Relaxed structures: amorphous SiO2/HfO2 with an oxide layer of 75% Ba and 25% Bi

Each slab has the added oxide between SiO2 below and HfO2 above. Learned potentials melted, quenched and relaxed it. DFT then relaxed only its middle, for up to 12 steps.

A slab (Ba6Bi2Hf24O105Si24), relaxed in r2SCAN:
161
Lattice="10.5 0 0 0 10.5 0 0 0 30" pbc="T T F"
O 4.651 5.591 5.426
O 7.371 4.934 5.454
O 6.246 7.569 5.641
O 1.428 1.684 5.701
O 9.384 2.866 5.696
O 2.756 3.813 5.662
Si 6.162 5.963 5.943
O 9.777 0.232 5.966
O 4.251 1.66 6.128
Si 3.29 5.213 6.245
Si 10.389 1.69 6.27
O 6.855 2.518 6.306
Si 8.045 3.649 6.282
O 2.093 6.323 6.257
O 6.211 10.37 6.267
Si 2.782 2.344 6.35
O 8.3 8.687 6.414
O 0.492 8.458 6.604
Si 6.706 8.83 6.587
Si 5.757 1.38 6.741
Si 9.676 9.382 6.849
Si 1.117 7.121 7.296
O 6.214 5.723 7.549
O 8.59 4.231 7.722
O 3.717 4.89 7.775
O 10.267 6.33 7.782
O 10.495 1.789 7.901
O 2.528 2.356 7.969
O 6.161 8.542 8.084
O 5.701 1.542 8.354
O 9.468 9.701 8.42
Si 9.78 4.975 8.548
O 0.676 4.146 8.586
Si 5.046 5.304 8.58
O 2.06 7.514 8.567
Si 1.121 2.605 8.743
O 4.676 6.624 9.418
Ba 2.673 10.475 9.433
O 5.438 3.967 9.485
Si 5.452 8.1 9.479
Si 5.538 2.317 9.81
O 4.591 9.341 9.822
Si 9.705 9.478 10.005
O 9.303 5.322 10.052
Si 1.513 7.433 10.137
O 0.058 8.107 10.086
O 1.447 2.388 10.274
O 4.223 1.671 10.574
O 0.145 0.091 10.724
O 1.286 5.944 10.694
O 6.428 7.694 10.712
O 8.315 9.364 10.728
O 6.514 1.733 10.947
O 2.518 8.218 11.099
Si 10.328 5.476 11.323
Si 7.146 8.793 11.673
Si 1.407 3.022 11.812
Si 5.109 0.81 11.865
O 0.076 4.01 11.936
O 6.161 9.967 12.129
O 3.629 10.379 12.145
Si 0.233 0.3 12.42
O 2.624 3.836 12.395
O 9.89 6.594 12.391
Si 2.745 9.075 12.542
Ba 4.268 5.85 12.598
O 1.008 1.714 12.662
O 7.649 7.865 12.899
O 1.254 9.626 12.907
O 9.29 0.233 13.007
O 5.239 1.561 13.292
O 7.631 3.519 13.579
Si 8.935 7.171 13.603
O 3.346 8.095 13.628
Bi 7.503 1.402 13.853
O 6.094 5.621 14.378
O 8.691 5.777 14.47
Si 7.428 4.722 14.6
O 9.439 8.155 14.74
Ba 1.429 4.07 14.912
Ba 3.937 0.207 15.31
O 1.809 1.579 15.56
O 9.286 1.941 15.565
O 3.595 5.562 15.72
O 0.808 6.517 15.883
O 6.62 1.287 16.071
O 7.309 4.257 16.174
Hf 5.477 6.136 16.32
Hf 9.479 7.187 16.535
O 4.706 7.862 16.529
Hf 2.549 7.144 16.566
Hf 0.399 1.411 16.799
O 7.455 6.834 16.826
Hf 7.926 2.425 16.91
O 2.341 9.063 17.003
O 0.386 3.329 17.247
O 9.59 8.749 17.707
Ba 6.704 9.547 17.77
O 4.503 0.33 17.929
O 9.513 5.695 18.074
O 8.952 1.127 18.159
O 5.514 5.548 18.294
O 2.034 6.177 18.282
O 1.475 0.807 18.421
Hf 7.573 5.581 18.685
Hf 3.029 9.916 18.737
O 7.641 3.363 18.841
Hf 0.682 4.552 18.849
O 2.357 3.449 19.379
O 7.055 7.565 19.361
O 3.899 8.199 19.577
O 1.272 8.76 19.735
Ba 4.987 2.847 19.827
Bi 9.702 8.941 19.837
Hf 8.671 1.891 20.041
O 10.355 3.135 20.058
Hf 5.342 6.851 20.118
Hf 1.544 1.839 20.151
Hf 2.097 6.999 20.152
O 3.225 0.666 20.478
O 7.182 0.695 20.499
O 0.44 5.865 20.456
O 10.312 0.526 20.553
O 6.842 5.401 20.587
O 3.659 5.755 20.636
O 1.798 1.81 22.237
O 5.293 1.809 22.231
O 8.802 1.812 22.229
O 1.799 7.059 22.233
O 5.296 7.06 22.233
O 8.799 7.063 22.231
O 1.797 4.537 22.427
O 5.294 4.538 22.422
O 8.795 4.54 22.424
O 1.799 9.786 22.425
O 5.295 9.788 22.429
O 8.798 9.792 22.425
Hf 0.049 0.408 22.718
Hf 3.546 0.406 22.722
Hf 7.046 0.405 22.716
Hf 0.045 5.657 22.716
Hf 3.545 5.658 22.718
Hf 7.045 5.657 22.716
Hf 1.796 3.073 23.819
Hf 5.294 3.071 23.812
Hf 8.796 3.071 23.811
Hf 1.796 8.322 23.816
Hf 5.296 8.321 23.817
Hf 8.797 8.324 23.813
O 0.046 1.782 24.188
O 3.547 1.783 24.191
O 7.047 1.782 24.182
O 0.044 4.223 24.242
O 3.546 4.224 24.244
O 7.043 4.221 24.238
O 0.047 7.034 24.185
O 3.546 7.032 24.188
O 7.048 7.032 24.185
O 0.047 9.475 24.243
O 3.545 9.473 24.249
O 7.047 9.473 24.242

A slab (Ba6Bi2Hf24O105Si24), relaxed in r2SCAN:
161
Lattice="10.5 0 0 0 10.5 0 0 0 30" pbc="T T F"
O 0.847 8.879 5.242
O 0.932 1.259 5.458
O 0.265 6.257 5.569
O 2.784 7.264 5.585
Si 1.23 7.497 6.012
Si 0.783 10.255 6.093
O 1.045 3.868 6.163
O 8.918 4.305 6.231
O 5.348 8.243 6.194
O 4.71 5.647 6.322
Si 4.135 7.156 6.441
Si 10.377 4.962 6.476
Si 1.398 2.364 6.587
O 9.794 10.191 6.69
O 8.168 1.87 6.813
O 2.973 2.084 6.888
O 4.761 0.127 6.979
O 6.418 3.913 7.009
O 2.071 10.156 7.112
Si 7.937 3.423 7.186
O 7.31 9.97 7.194
Si 5.804 9.42 7.263
Si 8.584 0.428 7.437
Si 3.33 0.616 7.518
Si 5.347 4.935 7.638
O 1.03 7.616 7.642
O 0.608 2.029 7.968
O 10.328 5.417 8.038
O 3.703 7.353 8
O 4.253 4.157 8.547
O 5.888 6.121 8.66
O 8.192 3.64 8.76
Si 0.256 6.779 8.807
O 5.713 8.797 8.766
O 9.165 0.664 8.958
O 3.46 0.611 9.125
Si 4.938 7.411 9.057
Si 10.491 1.504 9.343
O 9.523 7.59 9.533
O 1.365 6.393 9.945
O 1.077 0.704 10.221
Si 4.152 3.739 10.153
O 10.14 2.742 10.3
Si 8.726 3.535 10.271
Si 2.645 1.121 10.418
O 2.872 2.739 10.446
O 4.463 7.526 10.549
O 5.451 2.888 10.591
O 8.943 4.968 10.903
O 4.026 5.037 11.125
Si 9.369 8.207 11.104
O 7.872 2.636 11.301
O 8.599 9.565 11.377
Si 1.287 6.849 11.508
O 0.457 8.232 11.514
O 3.132 0.212 11.665
Si 4.175 6.509 11.826
Ba 5.887 9.508 11.858
Si 6.365 2.728 11.981
O 8.691 7.083 12.13
O 2.685 6.975 12.276
Si 9.347 5.585 12.36
O 0.483 5.731 12.361
O 6.174 1.309 12.701
O 5.243 7.006 12.865
Ba 9.577 1.035 12.967
O 6.098 3.92 12.989
Si 2.484 0.161 13.217
O 1.943 1.626 13.507
O 1.173 9.695 13.455
O 8.999 4.819 13.692
O 3.758 10.007 13.997
Ba 4.17 2.695 14.322
Ba 6.797 5.973 14.496
O 10.257 7.849 14.923
Si 0.525 9.256 14.898
O 3.546 5.017 15.094
Ba 0.867 5.496 15.298
O 9.838 10.229 15.411
Bi 3.761 8.961 15.902
O 1.734 9.302 16.019
O 4.159 0.403 16.606
O 5.814 5.796 16.758
O 4.791 2.966 16.879
O 7.638 7.513 16.924
Hf 9.277 8.535 16.908
Hf 3.854 5.105 16.997
O 2.71 6.762 17.307
O 10.385 6.844 17.28
O 2.171 4.002 17.434
Si 4.383 1.606 17.64
O 8.011 10.099 17.634
Ba 7.118 3.467 18.06
Hf 6.484 6.793 18.462
O 3.166 1.789 18.693
Hf 1.235 6.763 18.747
O 5.588 1.262 18.755
O 5.275 8.59 18.793
O 10.333 8.787 18.789
O 5.079 5.16 18.911
O 0.071 4.864 18.982
O 0.38 1.774 19.074
Bi 1.579 10.306 19.116
Hf 6.844 10.012 19.155
Hf 1.601 3.474 19.253
O 7.826 5.601 19.324
O 2.411 8.191 19.725
O 7.653 8.197 19.749
O 2.422 5.418 19.816
O 8.365 3.122 20.178
O 8.298 0.105 20.422
Hf 9.33 4.948 20.492
Hf 4.317 1.624 20.584
Hf 9.59 1.668 20.614
Hf 4.183 4.933 20.643
Hf 4.173 8.653 20.564
Hf 9.386 8.709 20.573
O 2.988 3.164 20.741
O 3.076 10.492 20.664
O 10.319 6.863 20.865
O 5.087 6.846 21.038
O 0.283 10.289 21.014
O 5.543 10.283 21.017
O 5.484 3.303 21.059
O 0.247 3.396 21.126
O 4.272 1.597 22.706
O 9.519 1.595 22.702
O 4.267 5.088 22.708
O 9.516 5.088 22.71
O 4.27 8.587 22.709
O 9.518 8.585 22.708
O 1.544 1.591 22.903
O 6.796 1.59 22.898
O 1.542 5.09 22.911
O 6.793 5.089 22.905
O 1.544 8.588 22.906
O 6.794 8.588 22.903
Hf 0.429 3.339 23.195
Hf 5.678 3.339 23.191
Hf 0.429 6.839 23.198
Hf 5.679 6.837 23.192
Hf 0.432 10.34 23.189
Hf 5.682 10.34 23.192
Hf 3.017 1.59 24.29
Hf 8.266 1.59 24.287
Hf 3.015 5.088 24.295
Hf 8.264 5.088 24.293
Hf 3.015 8.588 24.293
Hf 8.264 8.588 24.291
O 1.867 3.338 24.722
O 4.307 3.339 24.664
O 7.117 3.338 24.716
O 9.558 3.338 24.666
O 1.867 6.841 24.726
O 4.307 6.838 24.663
O 7.116 6.84 24.718
O 9.556 6.839 24.668
O 1.869 10.34 24.716
O 4.31 10.341 24.661
O 7.119 10.341 24.716
O 9.558 10.342 24.657
